Relaxed structures from a DFT study of the reaction SiH2(g) + Cl* → SiH2Cl* (insertion in a surface bond) at a surface Si atom on Cl-covered Si(110)

They can include metastable forms and reference structures, such as a clean host or a free molecule. Learned potentials proposed many of the starting structures, and made any amorphous part.

A slab (Cl12H14Si61), relaxed in r2SCAN+rVV10 with the first 24 atoms held:
87
Lattice="11.5311 0 0 0 10.8716 0 0 0 27.5" pbc="T T F"
H 0 0.499 6
H 3.844 0.499 6
H 7.687 0.499 6
H 1.922 3.578 6
H 5.766 3.578 6
H 9.609 3.578 6
H 0 5.934 6
H 3.844 5.934 6
H 7.687 5.934 6
H 1.922 9.014 6
H 5.766 9.014 6
H 9.609 9.014 6
Si 0 1.359 7.217
Si 3.844 1.359 7.217
Si 7.687 1.359 7.217
Si 1.922 2.718 7.217
Si 5.766 2.718 7.217
Si 9.609 2.718 7.217
Si 0 6.795 7.217
Si 3.844 6.795 7.217
Si 7.687 6.795 7.217
Si 1.922 8.154 7.217
Si 5.766 8.154 7.217
Si 9.609 8.154 7.217
Si 0 0.003 9.141
Si 3.844 0.002 9.138
Si 7.687 0.002 9.139
Si 1.922 4.081 9.12
Si 5.765 4.083 9.118
Si 9.609 4.081 9.12
Si 0 5.437 9.138
Si 3.843 5.439 9.141
Si 7.688 5.439 9.14
Si 1.922 9.516 9.12
Si 5.765 9.516 9.12
Si 9.609 9.517 9.12
Si 1.921 2.717 11.026
Si 5.765 2.714 11.02
Si 9.609 2.716 11.026
Si 1.92 8.148 11.023
Si 5.765 8.149 11.025
Si 9.61 8.148 11.024
Si 0 1.367 11.068
Si 3.842 1.366 11.063
Si 7.688 1.366 11.065
Si -0.001 6.798 11.064
Si 3.844 6.799 11.071
Si 7.687 6.799 11.07
Si 1.921 4.101 12.912
Si 5.765 4.101 12.905
Si 9.61 4.1 12.911
Si 1.916 9.532 12.906
Si 5.765 9.53 12.91
Si 9.613 9.533 12.908
Si -0.001 5.43 12.989
Si 3.842 5.429 13
Si 7.689 5.429 12.997
Si 0 10.868 12.992
Si 3.84 10.855 12.977
Si 7.689 10.856 12.98
Si 5.765 2.659 14.722
Si 1.922 2.715 14.771
Si 9.61 2.717 14.772
Si 5.765 8.149 14.773
Si 1.919 8.151 14.768
Si 9.61 8.15 14.769
Si 0 1.422 14.868
Si 3.829 1.4 14.852
Si 7.703 1.402 14.856
Si -0.001 6.855 14.861
Si 3.84 6.86 14.871
Si 7.688 6.858 14.868
Cl 5.747 3.813 16.462
Cl 1.917 9.175 16.538
Cl 5.771 9.166 16.545
Cl 9.606 9.171 16.54
Cl 1.953 3.72 16.552
Cl 9.58 3.717 16.553
Cl 3.863 0.829 16.821
Cl 7.67 0.834 16.828
Cl 11.529 0.829 16.834
Cl -0.001 6.239 16.819
Cl 3.836 6.276 16.841
Cl 7.689 6.26 16.833
Si 5.859 3.018 18.894
H 7.134 3.853 18.912
H 4.974 4.248 19.056

A slab (Cl12H14Si61), relaxed in r2SCAN+rVV10 with the first 24 atoms held:
87
Lattice="11.5311 0 0 0 10.8716 0 0 0 27.5" pbc="T T F"
H 0 0.499 6
H 3.844 0.499 6
H 7.687 0.499 6
H 1.922 3.578 6
H 5.766 3.578 6
H 9.609 3.578 6
H 0 5.934 6
H 3.844 5.934 6
H 7.687 5.934 6
H 1.922 9.014 6
H 5.766 9.014 6
H 9.609 9.014 6
Si 0 1.359 7.217
Si 3.844 1.359 7.217
Si 7.687 1.359 7.217
Si 1.922 2.718 7.217
Si 5.766 2.718 7.217
Si 9.609 2.718 7.217
Si 0 6.795 7.217
Si 3.844 6.795 7.217
Si 7.687 6.795 7.217
Si 1.922 8.154 7.217
Si 5.766 8.154 7.217
Si 9.609 8.154 7.217
Si 0 0.002 9.139
Si 3.844 0.002 9.138
Si 7.687 0.002 9.139
Si 1.922 4.08 9.122
Si 5.765 4.082 9.119
Si 9.609 4.081 9.12
Si 0 5.436 9.137
Si 3.844 5.438 9.14
Si 7.687 5.438 9.138
Si 1.922 9.516 9.12
Si 5.765 9.516 9.122
Si 9.609 9.517 9.122
Si 1.922 2.716 11.03
Si 5.764 2.717 11.025
Si 9.609 2.715 11.025
Si 1.922 8.147 11.023
Si 5.766 8.149 11.029
Si 9.611 8.148 11.026
Si -0.001 1.366 11.065
Si 3.843 1.366 11.063
Si 7.686 1.366 11.065
Si 0.001 6.798 11.061
Si 3.845 6.798 11.07
Si 7.687 6.799 11.064
Si 1.922 4.099 12.919
Si 5.764 4.1 12.914
Si 9.61 4.099 12.91
Si 1.916 9.533 12.904
Si 5.767 9.531 12.918
Si 9.611 9.531 12.913
Si 0 5.428 12.984
Si 3.841 5.429 12.999
Si 7.688 5.426 12.985
Si 3.842 10.855 12.976
Si 7.69 10.859 12.981
Si 11.53 10.864 12.986
Si 5.777 2.665 14.734
Si 3.843 1.401 14.847
Si 1.93 2.71 14.779
Si 9.621 2.713 14.77
Si 5.764 8.144 14.781
Si 9.604 8.144 14.774
Si 1.913 8.152 14.764
Si 0.008 1.415 14.86
Si 7.709 1.407 14.857
Si 7.684 6.848 14.855
Si 3.834 6.862 14.868
Si 11.527 6.853 14.852
Cl 1.902 9.158 16.544
Cl 1.943 3.693 16.571
Cl 9.602 3.697 16.559
Cl 5.648 3.773 16.551
Cl 5.78 9.13 16.57
Cl 9.596 9.138 16.561
Cl 3.858 0.791 16.804
Cl 7.672 0.811 16.816
Cl 11.517 0.806 16.82
Cl 0.004 6.224 16.806
Cl 7.677 6.213 16.809
Cl 3.81 6.276 16.836
H 7.491 3.288 18.794
Si 6.005 3.545 18.939
H 5.632 2.077 18.978
